Relaxed surfaces of IrAl5W6Bi6O36 (P321)

Miller indices refer to the conventional cell with roughly a = 8.8 Å, c = 10.1 Å. A slab's termination, or an adsorbate's site, needn't be the most stable one. Unless it was free, the lattice is the bulk crystal's, which may come from another functional.

A (10-12) slab (15 Al, 18 Bi, 3 Ir, 108 O and 18 W atoms), relaxed in r2SCAN:
162
Lattice="8.7804 0 0 0 18.2127 0 0 0 28.7309" pbc="T T F"
O 4.824 1.586 7.175
O 5.603 10.536 7.155
O 2.866 10.568 7.731
O 7.539 1.774 7.949
Bi 3.082 6.878 8.273
W 4.588 10.598 8.515
W 5.785 1.428 8.573
O 1.484 8.182 8.554
O 4.412 8.399 8.721
O 0.185 17.568 8.69
O 7.211 7.961 8.756
O 5.828 17.789 8.784
O 2.955 17.201 8.932
Al 1.813 9.891 8.951
O 4.693 12.354 9.011
Al 8.561 1.03 9.18
O 5.422 3.176 9.295
Bi 6.987 4.556 9.628
O 0.192 10.014 9.631
Bi 3.008 13.614 9.613
W 8.537 8.169 9.949
W 1.425 17.124 9.924
Al 5.767 8.207 9.979
O 5.748 10.064 9.956
O 4.5 15.133 9.981
O 1.337 1.046 10.085
O 5.598 6.198 10.051
O 0.124 6.33 10.069
O 1.248 15.296 10.085
O 4.463 0.975 10.187
O 2.882 6.076 10.215
O 2.934 10.349 10.215
Ir 4.499 17.221 10.185
O 7.36 1.34 10.391
O 7.312 15.126 10.379
Bi 2.962 2.363 10.967
Bi 7.178 11.81 11.002
O 1.278 8.094 11.34
O 7.291 8.339 11.252
Al 1.368 6.222 11.437
O 4.629 7.975 11.424
W 5.837 15.377 11.367
O 2.867 17.211 11.425
O 1.197 4.324 11.485
O 0.225 17.079 11.482
W 4.334 6.101 11.629
O 2.978 13.095 11.621
O 0.154 13.26 11.556
O 5.766 13.293 11.611
Al 8.762 15.194 11.577
O 7.231 4.1 11.667
O 4.49 4.242 11.658
O 5.861 17.244 11.691
Bi 2.891 9.408 12.084
Bi 7.547 0.487 12.28
O 2.839 6.329 12.653
O 1.369 11.12 12.756
O 4.566 15.043 12.836
O 7.336 15.282 12.819
O 0.263 2.203 12.949
O 4.579 11.234 12.921
Al 4.426 13.171 12.872
O 1.323 14.968 12.862
O 5.71 2.145 12.953
Al 5.836 4.039 12.959
W 0.068 4.109 12.973
O 0.204 6.03 12.96
O 5.589 5.964 13.008
W 1.412 13.015 13.015
O 2.932 1.839 13.118
O 7.297 11.061 13.074
Bi 2.903 16.531 13.483
Bi 7.239 7.388 13.835
O 7.311 4.207 14.04
O 2.933 13.159 14.021
O 4.59 0.021 14.345
O 0.142 8.991 14.312
O 1.272 18.186 14.327
Al 1.488 1.921 14.365
W 4.515 1.921 14.365
O 4.59 3.82 14.386
O 1.272 3.869 14.404
O 5.635 9.12 14.352
Ir 0.084 11.027 14.365
W 5.692 11.027 14.365
O 5.635 12.935 14.379
O 0.142 13.063 14.419
O 2.933 8.896 14.71
O 7.311 17.848 14.691
Bi 7.239 14.666 14.896
Bi 2.903 5.523 15.248
O 2.932 2.002 15.613
W 1.412 9.04 15.716
O 7.297 10.993 15.657
O 5.589 16.091 15.723
O 0.263 1.639 15.782
O 5.71 1.696 15.778
O 4.579 10.82 15.81
O 0.204 16.024 15.771
W 0.068 17.945 15.758
Al 5.836 18.015 15.772
O 7.336 6.773 15.912
O 4.566 7.011 15.895
O 1.323 7.087 15.869
Al 4.426 8.883 15.859
O 1.369 10.934 15.975
O 2.839 15.726 16.078
Bi 7.547 3.355 16.451
Bi 2.891 12.646 16.647
O 5.861 4.81 17.039
O 5.766 8.761 17.119
O 2.978 8.96 17.11
W 4.334 15.953 17.102
O 4.49 17.812 17.073
O 7.231 17.954 17.064
O 0.225 4.976 17.249
Al 8.762 6.86 17.154
O 0.154 8.794 17.175
O 1.197 17.73 17.246
O 2.867 4.844 17.306
O 4.629 14.079 17.307
Al 1.368 15.833 17.294
W 5.837 6.677 17.364
O 1.278 13.961 17.391
O 7.291 13.716 17.479
Bi 7.178 10.245 17.729
Bi 2.962 1.478 17.764
O 7.36 2.502 18.34
O 7.312 6.928 18.352
O 4.463 2.866 18.544
Ir 4.499 4.833 18.546
O 2.934 11.706 18.516
O 2.882 15.978 18.516
O 1.337 2.795 18.646
O 1.248 6.758 18.646
O 0.124 15.725 18.662
O 5.598 15.857 18.68
W 1.425 4.931 18.807
O 4.5 6.922 18.75
O 5.748 11.99 18.775
Al 5.767 13.847 18.752
W 8.537 13.886 18.782
Bi 3.008 8.441 19.118
O 0.192 12.04 19.1
Bi 6.987 17.499 19.103
O 5.422 0.665 19.436
Al 8.561 2.812 19.551
O 4.693 9.701 19.72
O 2.955 4.853 19.799
Al 1.813 12.164 19.78
O 5.828 4.265 19.947
O 0.185 4.487 20.041
O 4.412 13.655 20.01
O 7.211 14.094 19.975
W 5.785 2.413 20.158
W 4.588 11.456 20.216
O 1.484 13.872 20.177
Bi 3.082 15.177 20.458
O 7.539 2.068 20.782
O 2.866 11.486 21
O 4.824 2.255 21.556
O 5.603 11.518 21.576

A (10-12) slab (15 Al, 18 Bi, 3 Ir, 108 O and 18 W atoms), relaxed in r2SCAN:
162
Lattice="8.7804 0 0 0 18.2127 0 0 0 27.2901" pbc="T T F"
O 8.754 16.593 6.521
O 0.145 7.861 6.971
O 2.805 7.91 7.249
Bi 3.558 3.059 7.807
O 6.725 17.983 7.809
O 5.444 15.044 7.894
O 1.387 5.422 7.979
O 4.586 6.013 8.028
W 1.297 7.248 8.078
W 8.589 17.162 8.115
O 3.585 1.083 8.194
O 2.826 14.358 8.196
O 0.379 0.658 8.338
O 7.239 5.365 8.331
Al 4.144 7.799 8.496
O 4.744 9.472 8.546
Al 5.847 16.667 8.521
Bi 7.291 1.882 8.859
Bi 3.271 10.87 8.867
O 1.125 16.22 8.998
O 5.292 3.515 9.143
W 4.294 14.531 9.219
O 1.14 12.736 9.301
O 0.097 3.334 9.408
W 5.711 5.492 9.367
O 4.502 12.586 9.432
O 7.359 16.27 9.392
Al 1.527 14.538 9.517
O 4.4 16.574 9.489
Ir 0.01 5.359 9.569
O 0.046 7.394 9.625
O 2.725 7.649 9.619
O 7.204 12.272 9.581
O 2.808 3.381 9.714
O 5.55 7.35 9.794
Bi 2.855 0.073 9.991
Bi 7.078 8.928 10.28
W 8.671 12.377 10.604
O 5.647 14.353 10.651
O 2.923 14.684 10.656
O 7.27 1.192 10.833
O 4.521 5.165 10.849
O 7.178 5.285 10.764
O 0.118 10.512 10.81
O 0.221 14.364 10.769
O 4.414 1.426 10.872
W 1.299 3.501 10.945
O 2.93 10.393 10.946
Al 5.817 12.526 10.851
O 1.299 1.537 10.965
Al 4.26 3.351 10.977
O 5.683 10.653 10.991
O 1.349 5.402 11.121
Bi 7.361 15.566 11.517
Bi 3.016 6.913 11.596
O 7.299 12.79 11.995
O 5.746 17.458 12.016
Al 8.711 1.194 12.121
O 5.662 3.086 12.129
O 8.777 3.181 12.236
O 2.816 3.418 12.151
Al 1.372 10.413 12.191
O 1.193 12.256 12.154
O 0.164 17.549 12.153
W 5.687 1.085 12.311
O 1.283 8.481 12.252
O 4.564 8.58 12.269
O 4.545 12.372 12.295
O 7.23 8.279 12.39
W 4.346 10.477 12.363
O 2.865 17.433 12.423
Bi 2.629 13.829 12.819
Bi 7.123 4.618 12.983
O 7.233 1.255 13.282
O 2.79 10.524 13.376
O 5.527 6.343 13.48
W 0.038 8.27 13.645
Al 5.806 8.27 13.645
O 0.083 10.16 13.617
O 4.462 15.343 13.567
O 1.075 15.471 13.597
W 1.329 17.377 13.645
Ir 4.427 17.377 13.645
O 1.075 1.07 13.693
O 4.462 1.197 13.723
O 0.083 6.381 13.674
O 5.527 10.198 13.81
O 2.79 6.017 13.914
O 7.233 15.286 14.008
Bi 7.123 11.923 14.307
Bi 2.629 2.712 14.471
W 4.346 6.064 14.927
O 7.23 8.261 14.9
O 2.865 17.32 14.867
O 4.545 4.169 14.995
O 4.564 7.96 15.021
O 1.283 8.06 15.038
W 5.687 15.456 14.979
O 1.193 4.284 15.137
Al 1.372 6.128 15.099
O 2.816 13.123 15.139
O 8.777 13.36 15.054
O 0.164 17.205 15.137
O 5.662 13.455 15.161
Al 8.711 15.347 15.169
O 7.299 3.751 15.296
O 5.746 17.296 15.274
Bi 3.016 9.628 15.695
Bi 7.361 0.975 15.774
O 1.349 11.139 16.169
O 5.683 5.887 16.299
O 2.93 6.148 16.344
W 1.299 13.04 16.345
Al 4.26 13.189 16.313
O 1.299 15.004 16.325
Al 5.817 4.015 16.439
O 4.521 11.376 16.441
O 4.414 15.114 16.418
O 0.221 2.177 16.521
O 0.118 6.028 16.48
O 7.178 11.255 16.526
O 7.27 15.348 16.457
O 2.923 1.857 16.634
O 5.647 2.188 16.64
W 8.671 4.164 16.686
Bi 7.078 7.613 17.01
Bi 2.855 16.468 17.3
O 5.55 9.191 17.496
O 2.808 13.16 17.576
O 7.204 4.268 17.709
O 2.725 8.892 17.671
O 0.046 9.146 17.665
Ir 0.01 11.182 17.722
Al 1.527 2.003 17.773
O 4.4 18.18 17.802
O 7.359 0.271 17.898
O 4.502 3.955 17.858
W 5.711 11.049 17.923
O 0.097 13.207 17.882
O 1.14 3.805 17.989
W 4.294 2.01 18.071
O 5.292 13.026 18.147
O 1.125 0.321 18.292
Bi 3.271 5.671 18.423
Bi 7.291 14.658 18.431
O 4.744 7.068 18.744
Al 4.144 8.742 18.794
Al 5.847 18.087 18.769
O 7.239 11.175 18.959
O 0.379 15.883 18.952
O 2.826 2.182 19.094
O 3.585 15.458 19.097
W 1.297 9.293 19.212
W 8.589 17.591 19.175
O 4.586 10.528 19.262
O 1.387 11.119 19.311
O 5.444 1.496 19.396
Bi 3.558 13.481 19.483
O 6.725 16.771 19.481
O 2.805 8.631 20.041
O 0.145 8.68 20.319
O 8.754 18.161 20.77

A (01-12) slab (15 Al, 18 Bi, 3 Ir, 108 O and 18 W atoms), relaxed in r2SCAN:
162
Lattice="8.7804 0 0 0 18.2127 0 0 0 29.4815" pbc="T T F"
O 1.07 15.34 7.196
O 0.158 6.233 7.286
O 2.82 17.095 8.458
O 7.386 8.234 8.665
Bi 7.375 10.32 8.749
W 1.341 16.005 8.74
W 0.146 6.709 8.922
O 1.327 8.088 8.939
O 5.624 17.163 8.934
O 0.073 17.319 8.856
O 4.615 8.032 9.018
Al 4.077 16.367 9.388
O 7.103 5.852 9.45
Al 6.135 7.306 9.503
O 3.181 14.85 9.455
O 0.987 5.318 9.767
O 0.542 14.582 9.78
O 1.433 1.493 10.007
O 2.877 10.101 9.955
Bi 2.772 12.804 10.028
O 7.327 1.209 10.058
Bi 7.438 3.622 10.104
O 0.167 10.379 10.141
O 5.752 10.364 10.062
O 4.67 1.305 10.161
W 5.903 0.02 10.402
Ir 0.141 0.03 10.632
Al 1.289 8.916 10.593
W 4.136 8.973 10.58
O 8.774 7.689 10.988
O 1.531 16.841 10.963
O 4.513 16.843 11.045
Bi 7.683 14.798 11.139
O 7.394 17.022 11.144
Bi 2.78 5.363 11.244
O 5.735 7.689 11.171
O 2.816 7.891 11.211
O 7.346 12.234 11.217
O 2.936 3.197 11.438
O 4.486 12.624 11.359
O 5.738 3.474 11.466
O 1.322 12.57 11.588
O 0.114 3.357 11.651
Al 5.783 11.218 11.733
W 1.44 1.875 11.798
Al 4.42 2.078 11.852
W 8.701 11.167 12.046
O 4.537 9.901 12.152
O 5.706 0.685 12.279
O 1.224 9.834 12.269
O 2.961 0.95 12.374
O 7.267 10.088 12.452
O 0.144 0.683 12.574
Bi 7.422 7.66 12.599
O 2.92 14.432 12.643
Bi 2.927 16.818 12.567
O 7.351 5.244 12.678
O 4.456 5.434 12.936
O 1.443 5.526 12.915
O 0.155 14.731 12.898
O 5.674 14.767 12.927
Al 1.494 13.354 13.275
W 4.445 13.422 13.268
Al 0.096 4.147 13.369
W 5.906 4.19 13.353
O 5.633 11.984 13.438
O 4.662 2.739 13.6
O 1.379 2.837 13.681
O 0.142 12.017 13.654
O 7.345 3.097 13.913
O 2.925 12.307 13.862
Bi 7.106 0.657 13.972
O 2.819 7.669 14.061
Bi 2.9 10.015 14.239
O 7.304 16.556 14.189
O 0.223 7.655 14.532
O 5.629 7.738 14.458
O 1.229 16.821 14.513
O 4.657 16.862 14.471
W 1.598 6.35 14.741
Ir 4.2 6.35 14.741
W 0.009 15.456 14.741
Al 5.872 15.456 14.741
O 0.223 5.044 14.949
O 5.629 4.962 15.023
O 4.657 14.049 15.01
O 1.229 14.091 14.968
Bi 2.9 2.684 15.243
O 7.304 14.356 15.293
O 2.819 5.03 15.421
Bi 7.106 12.042 15.51
O 2.925 0.393 15.619
O 7.345 9.602 15.568
O 0.142 0.682 15.827
O 1.379 9.862 15.801
O 4.662 9.96 15.882
O 5.633 0.715 16.043
W 5.906 8.509 16.128
Al 0.096 8.552 16.113
W 4.445 17.49 16.213
Al 1.494 17.557 16.206
O 4.456 7.265 16.545
O 1.443 7.173 16.567
O 5.674 16.145 16.554
O 0.155 16.181 16.583
O 7.351 7.455 16.803
O 2.92 16.48 16.839
Bi 7.422 5.039 16.883
O 0.144 12.016 16.907
Bi 2.927 14.094 16.914
O 7.267 2.611 17.03
O 2.961 11.749 17.108
O 1.224 2.865 17.212
O 5.706 12.014 17.202
O 4.537 2.799 17.33
W 8.701 1.532 17.435
Al 4.42 10.621 17.629
Al 5.783 1.481 17.749
W 1.44 10.824 17.683
O 0.114 9.342 17.83
O 1.322 0.129 17.893
O 5.738 9.225 18.016
O 2.936 9.502 18.044
O 4.486 0.075 18.123
Bi 2.78 7.337 18.238
O 7.346 0.466 18.264
O 2.816 4.808 18.271
O 5.735 5.01 18.311
O 7.394 13.89 18.337
Bi 7.683 16.114 18.342
O 4.513 14.069 18.436
O 8.774 5.01 18.493
O 1.531 14.071 18.519
Ir 0.141 12.67 18.85
W 4.136 3.727 18.902
Al 1.289 3.783 18.889
W 5.903 12.679 19.08
O 0.167 2.321 19.341
O 4.67 11.394 19.321
O 5.752 2.336 19.419
Bi 7.438 9.078 19.377
O 7.327 11.49 19.423
O 2.877 2.598 19.527
O 1.433 11.206 19.474
Bi 2.772 18.108 19.454
O 0.987 7.381 19.714
O 0.542 16.33 19.702
Al 6.135 5.394 19.978
O 7.103 6.847 20.031
O 3.181 16.062 20.027
Al 4.077 14.545 20.094
O 1.327 4.611 20.542
O 4.615 4.667 20.464
O 5.624 13.749 20.548
W 0.146 5.99 20.56
O 0.073 13.593 20.626
Bi 7.375 2.379 20.732
W 1.341 14.907 20.742
O 7.386 4.465 20.817
O 2.82 13.817 21.023
O 0.158 6.466 22.195
O 1.07 15.572 22.286

A (10-10) slab (10 Al, 12 Bi, 2 Ir, 72 O and 12 W atoms), relaxed in r2SCAN:
108
Lattice="8.7804 0 0 0 10.0208 0 0 0 30.6457" pbc="T T F"
O 5.297 1.195 7.385
O 0.591 6.217 7.434
O 1.137 3.628 8.105
O 7.193 4.497 8.116
O 4.691 8.62 8.06
O 7.43 9.464 8.134
W 5.688 0.003 8.558
W 0.139 5.043 8.614
Bi 2.98 7.229 8.879
Bi 2.819 2.425 9.05
Al 8.48 0.209 9.314
Al 6.139 5.224 9.301
O 4.515 5.938 9.649
O 1.345 0.94 9.684
O 7.188 1.299 9.73
O 4.338 0.855 9.765
O 7.44 6.294 9.763
O 1.428 5.877 9.866
O 5.665 3.937 10.465
O 5.775 8.932 10.548
O 0.161 8.953 10.466
O 0.067 3.918 10.576
O 2.858 8.569 10.584
O 2.903 3.729 10.784
Bi 7.458 2.525 11.45
Al 1.415 4.842 11.394
Bi 7.331 7.654 11.41
Ir 4.246 9.842 11.445
W 1.654 9.846 11.489
W 4.383 4.841 11.583
O 2.916 5.853 12.034
O 2.83 1.144 12.107
O 0.205 0.935 12.295
O 0.291 6.023 12.449
O 5.614 5.997 12.363
O 5.53 0.952 12.483
O 1.352 8.922 13.013
O 1.295 3.87 13.128
O 4.599 3.855 13.089
O 4.524 8.892 13.273
O 7.311 4.051 13.518
O 7.333 9.049 13.552
Al 0.023 0.089 13.957
W 0.048 5.036 13.961
W 5.843 0.027 14.075
Al 5.874 5.101 14.059
Bi 2.91 2.464 14.253
Bi 2.975 7.419 14.272
O 7.353 1.191 14.634
O 7.313 6.164 14.656
O 1.299 1.065 14.92
O 4.577 6.088 14.964
O 4.661 1.062 15.149
O 1.254 6.018 15.072
O 0.271 8.959 15.496
O 5.644 4.003 15.573
O 0.187 3.933 15.681
O 5.69 8.955 15.725
O 2.923 3.857 15.99
O 2.963 8.83 16.011
Bi 7.365 2.602 16.374
Bi 7.3 7.557 16.393
Al 1.484 4.92 16.587
W 1.453 9.994 16.571
W 4.438 4.985 16.684
Al 4.414 9.932 16.689
O 2.943 0.971 17.094
O 2.921 5.969 17.128
O 0.134 1.128 17.373
O 5.685 6.15 17.518
O 5.742 1.099 17.633
O 0.209 6.165 17.557
O 4.682 3.998 18.197
O 1.14 9.069 18.163
O 1.224 4.024 18.283
O 4.595 9.086 18.35
O 7.22 8.877 18.539
O 7.307 4.167 18.611
W 8.773 5.18 19.063
W 6.045 0.174 19.157
Ir 8.637 0.179 19.2
Bi 2.941 2.367 19.236
Bi 3.068 7.496 19.196
Al 5.805 5.179 19.251
O 7.294 6.292 19.862
O 1.385 1.089 20.097
O 7.248 1.451 20.061
O 4.458 6.103 20.07
O 4.551 1.068 20.18
O 1.275 6.084 20.181
O 5.819 4.144 20.78
O 3.05 3.727 20.883
O 2.798 8.722 20.916
O 8.728 9.166 20.881
O 0.124 4.082 20.997
O 5.735 9.081 20.961
Al 1.748 4.796 21.344
Al 4.089 9.812 21.332
Bi 7.21 7.595 21.596
Bi 7.37 2.792 21.766
W 4.53 4.978 22.032
W 1.298 10.018 22.088
O 3.04 0.557 22.511
O 2.803 5.524 22.53
O 5.527 6.393 22.541
O 0.3 1.401 22.586
O 4.981 3.804 23.212
O 0.907 8.826 23.26

A (11-20) slab (15 Al, 18 Bi, 3 Ir, 108 O and 18 W atoms), relaxed in r2SCAN with the first 90 atoms held:
162
Lattice="10.0208 0 0 0 15.2081 0 0 0 29.3997" pbc="T T F"
Al 0.004 2.535 11.76
W 4.951 2.535 11.76
Ir 0 7.604 11.76
W 5.01 7.604 11.76
W 5.07 12.673 11.76
Al 10.017 12.673 11.76
O 1.024 0.945 11.903
O 3.917 4.133 11.947
O 1.139 5.915 11.897
O 6.06 6.008 11.932
O 3.961 9.2 11.932
O 8.882 9.293 11.897
O 6.104 11.075 11.947
O 8.997 14.263 11.903
O 6.032 0.961 11.984
O 8.955 4.112 11.957
O 1.066 11.096 11.957
O 3.988 14.247 11.984
O 8.955 1.576 13.028
O 6.032 3.516 13.011
O 3.988 11.692 13.011
O 1.066 13.632 13.028
O 3.917 1.574 13.051
O 1.024 3.453 13.066
O 3.961 6.658 13.057
O 6.06 8.55 13.057
O 8.997 11.755 13.066
O 6.104 13.634 13.051
W 0 0 13.237
Al 5.01 0 13.249
W 0 5.081 13.217
Al 5.01 5.092 13.211
O 8.882 6.641 13.155
O 1.139 8.567 13.155
W 0 10.127 13.217
Al 5.01 10.117 13.211
O 1.139 0.726 14.619
Bi 7.489 2.575 14.615
Bi 2.532 12.633 14.615
O 8.882 14.482 14.619
O 6.06 0.65 14.683
Bi 2.532 2.617 14.688
O 8.997 4.398 14.702
O 3.988 4.477 14.675
O 1.066 5.688 14.686
O 6.104 5.707 14.673
O 3.917 9.501 14.673
O 8.955 9.52 14.686
O 6.032 10.731 14.675
O 1.024 10.81 14.702
Bi 7.489 12.591 14.688
O 3.961 14.558 14.683
Bi 2.532 7.562 14.758
Bi 7.489 7.646 14.758
Ir 0 0 16.15
W 5.01 0 16.15
W 5.07 5.069 16.15
Al 10.017 5.069 16.15
Al 0.004 10.139 16.15
W 4.951 10.139 16.15
O 3.961 1.596 16.322
O 8.882 1.689 16.287
O 1.066 3.492 16.347
O 6.104 3.471 16.337
O 8.997 6.659 16.293
O 1.024 8.549 16.293
O 3.917 11.737 16.337
O 8.955 11.716 16.347
O 1.139 13.519 16.287
O 6.06 13.612 16.322
O 3.988 6.643 16.375
O 6.032 8.565 16.375
O 6.06 0.946 17.447
O 3.988 4.088 17.401
O 1.066 6.028 17.418
O 6.104 6.03 17.442
O 3.917 9.178 17.442
O 8.955 9.18 17.418
O 6.032 11.12 17.401
O 3.961 14.262 17.447
O 1.139 0.963 17.545
O 8.997 4.151 17.456
O 1.024 11.057 17.456
O 8.882 14.245 17.545
W 0 2.523 17.607
Al 5.01 2.512 17.601
W 0 7.604 17.627
Al 5.01 7.604 17.639
W 0 12.685 17.607
Al 5.01 12.696 17.601
O 0.769 3.525 7.491
O 9.156 6.496 7.474
O 0.865 8.712 7.474
O 9.252 11.684 7.491
O 8.717 1.544 7.735
O 1.304 13.664 7.735
Ir 0 0 7.821
Al 10.001 5.021 7.893
Al 0.02 10.188 7.893
O 1.36 1.078 8.534
O 8.661 14.131 8.534
O 1.195 6.032 8.73
W 0 7.604 8.709
O 8.826 9.176 8.73
W 9.944 2.456 8.807
O 8.826 4.083 8.84
O 1.195 11.126 8.84
W 0.077 12.752 8.807
O 8.99 6.882 10.185
O 1.031 8.326 10.185
O 0.949 3.21 10.297
O 9.071 11.998 10.297
O 9.016 1.793 10.371
O 6.176 3.092 10.438
Bi 2.59 5.141 10.357
Bi 7.431 10.067 10.357
O 3.845 12.116 10.438
O 1.004 13.416 10.371
Bi 2.569 0.04 10.55
O 3.799 1.894 10.451
Bi 7.439 4.866 10.479
O 3.826 6.945 10.456
O 6.195 8.263 10.456
Bi 2.582 10.342 10.479
O 6.222 13.314 10.451
Bi 7.452 15.168 10.55
O 8.838 1.902 18.911
Bi 2.464 4.916 18.851
Bi 7.581 5.181 18.925
O 8.842 6.952 18.924
O 1.178 8.256 18.924
Bi 2.44 10.027 18.925
Bi 7.556 10.292 18.851
O 1.183 13.306 18.911
Bi 7.515 0.172 18.979
O 3.954 1.869 19.049
O 1.121 3.216 18.95
O 8.9 11.992 18.95
O 6.067 13.339 19.049
Bi 2.506 15.036 18.979
O 6.022 3.163 19.067
O 3.973 6.957 19.072
O 6.048 8.251 19.072
O 3.999 12.046 19.067
W 4.964 2.54 20.536
W 5.01 7.604 20.542
W 5.057 12.668 20.536
O 6.184 0.999 20.633
O 3.792 4.1 20.573
O 6.19 6.033 20.576
O 3.83 9.175 20.576
O 6.229 11.108 20.573
O 3.837 14.209 20.633
Al 5.01 0 21.524
Al 4.992 5.071 21.48
Al 5.029 10.137 21.48
O 4.087 1.45 21.805
O 5.848 3.601 21.822
O 4.13 6.534 21.825
O 5.891 8.674 21.825
O 4.172 11.607 21.822
O 5.934 13.758 21.805
